Relaxed surfaces of ThPtSi3 (I4mm)

Miller indices refer to the conventional cell with roughly a = 4.3 Å, c = 9.7 Å. A slab's termination, or an adsorbate's site, needn't be the most stable one. Unless it was free, the lattice is the bulk crystal's, which may come from another functional.

A (100) slab (6 Pt, 18 Si and 6 Th atoms), relaxed in r2SCAN:
30
Lattice="4.3355 0 0 0 9.485 0 0 0 26.4589" pbc="T T F"
Si 2.168 2.295 7.674
Si 0 5.779 7.731
Si 2.168 7.051 7.754
Pt 0 3.354 7.978
Th 0 9.482 8.006
Si 2.168 0.968 9.913
Th 2.168 4.73 9.897
Si 0 6.968 9.895
Si 0 2.181 9.991
Pt 2.168 8.053 10.071
Si 2.168 2.201 12.046
Pt 0 3.322 12.095
Si 0 5.758 12.131
Si 2.168 6.951 12.199
Th 0 9.396 12.197
Si 2.168 1.016 14.328
Si 0 2.208 14.26
Th 2.168 4.653 14.262
Si 0 6.944 14.413
Pt 2.168 8.064 14.364
Pt 0 3.31 16.388
Si 0 5.711 16.546
Si 2.168 6.924 16.468
Si 2.168 2.226 16.564
Th 0 9.473 16.562
Th 2.168 4.74 18.453
Pt 2.168 8.096 18.48
Si 2.168 1.037 18.727
Si 0 2.309 18.705
Si 0 7.038 18.785

A (112) slab (6 Pt, 18 Si and 6 Th atoms), relaxed in r2SCAN with the first 10 atoms held:
30
Lattice="5.6471 0 0 0 6.1314 0 0 0 29.8088" pbc="T T F"
Pt 5.114 0 12.959
Si 3.361 1.533 13.651
Th 0.629 3.066 13.71
Si 3.361 4.599 13.651
Si 1.503 0 14.275
Pt 3.45 3.066 15.534
Si 1.696 1.533 16.225
Si 1.696 4.599 16.225
Th 4.612 0 16.285
Si 5.486 3.066 16.85
Pt 2.727 0 8.279
Si 1.088 1.791 8.273
Si 1.088 4.341 8.273
Th 3.938 3.066 8.755
Si 5.008 0 8.922
Pt 1.169 3.066 10.46
Si 5.127 1.449 11.019
Si 5.127 4.683 11.019
Th 2.316 0 11.07
Si 3.213 3.066 11.734
Pt 1.755 0 18.122
Si 5.627 1.512 18.836
Th 2.956 3.066 18.84
Si 5.627 4.62 18.836
Si 3.796 0 19.475
Pt 0.111 3.066 20.674
Th 1.371 0 21.299
Si 3.971 1.567 21.479
Si 3.971 4.565 21.479
Si 2.157 3.066 21.955

A (101) slab (8 Pt, 24 Si and 8 Th atoms), relaxed in r2SCAN with the first 18 atoms held:
40
Lattice="4.3355 0 0 0 10.4289 0 0 0 31.3926" pbc="T T F"
Si 2.168 0.227 12.693
Si 0 5.442 12.693
Pt 0 1.225 13.15
Pt 2.168 6.44 13.15
Si 0 3.43 14.157
Si 2.168 8.644 14.157
Si 2.168 4.541 14.665
Si 0 9.755 14.665
Th 2.168 1.583 15.696
Th 0 6.797 15.696
Si 0 3.639 16.636
Si 2.168 8.854 16.636
Pt 2.168 4.638 17.093
Pt 0 9.852 17.093
Si 0 1.628 18.1
Si 2.168 6.842 18.1
Si 2.168 2.738 18.608
Si 0 7.953 18.608
Th 0 10.301 8.255
Si 2.168 2.104 8.616
Si 0 7.225 8.848
Pt 0 2.887 9.311
Pt 2.168 8.25 9.298
Si 0 5.15 9.994
Si 2.168 0.01 10.242
Si 2.168 6.267 10.644
Si 0 1.096 10.8
Th 2.168 3.448 11.662
Th 0 8.535 11.826
Th 2.168 10.277 19.637
Th 0 4.951 19.678
Si 2.168 7.026 20.574
Si 0 1.842 20.875
Pt 0 8.06 20.95
Pt 2.168 2.859 21.034
Si 2.168 5.077 22.077
Si 0 10.207 22.189
Si 2.168 0.952 22.618
Si 0 6.182 22.646
Th 2.168 8.506 23.189

A (110) slab (10 Pt, 30 Si and 10 Th atoms), relaxed in r2SCAN:
50
Lattice="6.1314 0 0 0 9.485 0 0 0 30.9485" pbc="T T F"
Si 1.67 2.313 8.124
Si 1.396 7.055 8.124
Si 3.184 3.777 9.137
Si 6.014 8.519 9.137
Th 6.12 4.681 9.428
Th 3.077 9.423 9.428
Pt 6.121 1.349 9.6
Pt 3.076 6.091 9.6
Si 1.738 2.551 10.706
Si 1.327 7.293 10.706
Si 4.486 2.524 10.805
Si 4.711 7.267 10.805
Th 0.018 0.072 12.395
Pt 3.036 1.425 12.42
Si 6.094 3.742 12.362
Th 3.047 4.814 12.395
Pt 0.03 6.168 12.42
Si 3.103 8.484 12.362
Si 1.469 2.554 13.898
Si 4.588 2.563 13.903
Si 1.597 7.296 13.898
Si 4.609 7.305 13.903
Th 3.066 0.106 15.474
Pt 6.094 1.478 15.474
Si 3.039 3.778 15.474
Th 0 4.849 15.474
Pt 3.103 6.221 15.474
Si 0.027 8.521 15.474
Si 4.588 2.563 17.045
Si 4.609 7.305 17.045
Si 1.469 2.554 17.051
Si 1.597 7.296 17.051
Pt 3.036 1.425 18.528
Pt 0.03 6.168 18.528
Th 0.018 0.072 18.553
Si 6.094 3.742 18.586
Th 3.047 4.814 18.553
Si 3.103 8.484 18.586
Si 4.486 2.524 20.143
Si 4.711 7.267 20.143
Si 1.738 2.551 20.243
Si 1.327 7.293 20.243
Pt 6.121 1.349 21.348
Pt 3.076 6.091 21.348
Th 6.12 4.681 21.52
Th 3.077 9.423 21.52
Si 3.184 3.777 21.811
Si 6.014 8.519 21.811
Si 1.67 2.313 22.824
Si 1.396 7.055 22.824
